Relaxed crystal structures

KEuCu2Te4 (P4mm), relaxed in r2SCAN+rVV10:
{"group": "P4mm", "cell": {"a": 4.396, "c": 11.1}, "sites": [["K", "1a", 0, 0, 0], ["Eu", "1b", 0.5, 0.5, 0.4904], ["Cu", "2c", 0.5, 0, 0.7299], ["Te", "1a", 0, 0, 0.5854], ["Te", "1b", 0.5, 0.5, 0.8588], ["Te", "2c", 0.5, 0, 0.2609]]}

CuC3Te (P-3m1), relaxed in r2SCAN+rVV10:
{"group": "P-3m1", "cell": {"a": 4.217, "c": 10.597}, "sites": [["C", "6g", 0.3333, 0, 0], ["Cu", "2d", "1/3", "2/3", 0.4283], ["Te", "2d", "1/3", "2/3", 0.6666]]}

Ti6Cu2Te (Fmmm), relaxed in r2SCAN+rVV10:
{"group": "Fmmm", "cell": {"a": 4.458, "b": 13.393, "c": 9.82}, "sites": [["Te", "4a", 0, 0, 0], ["Cu", "8h", 0, 0.3183, 0], ["Ti", "8i", 0, 0, 0.3334], ["Ti", "16m", 0, 0.3279, 0.3367]]}

Ti6Cu2Ag (Fmmm), no spin, relaxed in r2SCAN+rVV10:
{"group": "Fmmm", "cell": {"a": 4.135, "b": 12.418, "c": 11.016}, "sites": [["Ag", "4a", 0, 0, 0], ["Cu", "8h", 0, 0.3312, 0], ["Ti", "8i", 0, 0, 0.333], ["Ti", "16m", 0, 0.3309, 0.3364]]}

Cu3Te2 (P4mm), relaxed in r2SCAN+rVV10:
{"group": "P4mm", "cell": {"a": 4.015, "c": 5.965}, "sites": [["Cu", "2c", 0.5, 0, 0], ["Cu", "1a", 0, 0, 0.2786], ["Te", "1a", 0, 0, 0.7261], ["Te", "1b", 0.5, 0.5, 0.2984]]}

KNi4Te4 (I4/mmm), relaxed in r2SCAN+rVV10:
{"group": "I4/mmm", "cell": {"a": 3.792, "c": 27.871}, "sites": [["K", "2a", 0, 0, 0], ["Ni", "8g", 0, 0.5, 0.1426], ["Te", "4e", 0, 0, 0.4169], ["Te", "4e", 0, 0, 0.2018]]}

Cu2MnTe2 (P-4m2), relaxed in r2SCAN+rVV10:
{"group": "P-4m2", "cell": {"a": 4.252, "c": 6.373}, "sites": [["Cu", "1a", 0, 0, 0], ["Cu", "1b", 0.5, 0.5, 0], ["Mn", "1d", 0, 0, 0.5], ["Te", "2g", 0, 0.5, 0.2437]]}

K2CuF4 (I4/mmm), relaxed in r2SCAN+rVV10:
{"group": "I4/mmm", "cell": {"a": 4.077, "c": 12.597}, "sites": [["Cu", "2a", 0, 0, 0], ["K", "4e", 0, 0, 0.3583], ["F", "4c", 0, 0.5, 0], ["F", "4e", 0, 0, 0.1528]]}
